Relaxed crystal structures

Y2Ti2O7 (Fd-3m), relaxed in r2SCAN+U:
{"group": "Fd-3m", "origin": 2, "cell": {"a": 10.103}, "sites": [["Y", "16d", 0.5, 0.5, 0.5], ["Ti", "16c", 0, 0, 0], ["O", "48f", 0.3299, 0.125, 0.125], ["O", "8b", 0.375, 0.375, 0.375]]}

La2Ti2O7 (Fd-3m), relaxed in r2SCAN:
{"group": "Fd-3m", "origin": 2, "cell": {"a": 10.427}, "sites": [["La", "16d", 0.5, 0.5, 0.5], ["Ti", "16c", 0, 0, 0], ["O", "48f", 0.322, 0.125, 0.125], ["O", "8b", 0.375, 0.375, 0.375]]}

ZrTiO4 (I41/a), relaxed in r2SCAN+U:
{"group": "I4_1/a", "origin": 2, "cell": {"a": 4.965, "c": 10.484}, "sites": [["Ti", "4a", 0, 0.25, 0.125], ["Zr", "4b", 0, 0.25, 0.625], ["O", "16f", 0.1871, -0.0153, 0.2115]]}

ZrTiO4 (C2/c), relaxed in r2SCAN+U:
{"group": "I2/a", "cell": {"a": 5.047, "b": 10.417, "c": 4.895, "beta": 97.11}, "sites": [["Ti", "4e", 0.25, 0.1528, 0], ["Zr", "4e", 0.25, 0.6189, 0], ["O", "8f", -0.0072, 0.2166, 0.2289], ["O", "8f", 0.4073, 0.0409, 0.2624]]}

CeTiO4 (I41/a), relaxed in r2SCAN+U:
{"group": "I4_1/a", "origin": 2, "cell": {"a": 5.163, "c": 11.065}, "sites": [["Ti", "4a", 0, 0.25, 0.125], ["Ce", "4b", 0, 0.25, 0.625], ["O", "16f", 0.1726, -0.0042, 0.2108]]}

PbTiO3 (Fd-3m), relaxed in r2SCAN+U:
{"group": "Fd-3m", "origin": 2, "cell": {"a": 10.26}, "sites": [["Pb", "16d", 0.5, 0.5, 0.5], ["Ti", "16c", 0, 0, 0], ["O", "48f", 0.323, 0.125, 0.125]]}

Tl2Ti2O7 (Fd-3m), relaxed in r2SCAN+U:
{"group": "Fd-3m", "origin": 2, "cell": {"a": 10.144}, "sites": [["Tl", "16d", 0.5, 0.5, 0.5], ["Ti", "16c", 0, 0, 0], ["O", "48f", 0.3272, 0.125, 0.125], ["O", "8b", 0.375, 0.375, 0.375]]}

CdTiO3 (Pnma), relaxed in r2SCAN+U:
{"group": "Pnma", "cell": {"a": 5.431, "b": 7.631, "c": 5.312}, "sites": [["Cd", "4c", 0.0407, 0.25, 0.4906], ["Ti", "4a", 0, 0, 0], ["O", "4c", 0.4705, 0.25, 0.5922], ["O", "8d", 0.2035, 0.5482, 0.7007]]}

Er2Ti2O7 (Fd-3m), relaxed in r2SCAN+U:
{"group": "Fd-3m", "origin": 2, "cell": {"a": 10.036}, "sites": [["Er", "16d", 0.5, 0.5, 0.5], ["Ti", "16c", 0, 0, 0], ["O", "48f", 0.3318, 0.125, 0.125], ["O", "8b", 0.375, 0.375, 0.375]]}

HgTiO3 (R3c), relaxed in r2SCAN:
{"group": "R3c", "cell": {"a": 5.398, "c": 13.709}, "sites": [["Hg", "6a", 0, 0, 0.262], ["Ti", "6a", 0, 0, 0.0151], ["O", "18b", 0.5841, -0.0012, 0.2529]]}

CdTiO3 (R3c), relaxed in r2SCAN:
{"group": "R3c", "cell": {"a": 5.355, "c": 13.663}, "sites": [["Cd", "6a", 0, 0, 0.275], ["Ti", "6a", 0, 0, 0.0127], ["O", "18b", 0.5915, 0.0026, 0.2456]]}

Ho2Ti2O7 (Fd-3m), relaxed in r2SCAN+U:
{"group": "Fd-3m", "origin": 2, "cell": {"a": 10.063}, "sites": [["Ho", "16d", 0.5, 0.5, 0.5], ["Ti", "16c", 0, 0, 0], ["O", "48f", 0.3311, 0.125, 0.125], ["O", "8b", 0.375, 0.375, 0.375]]}
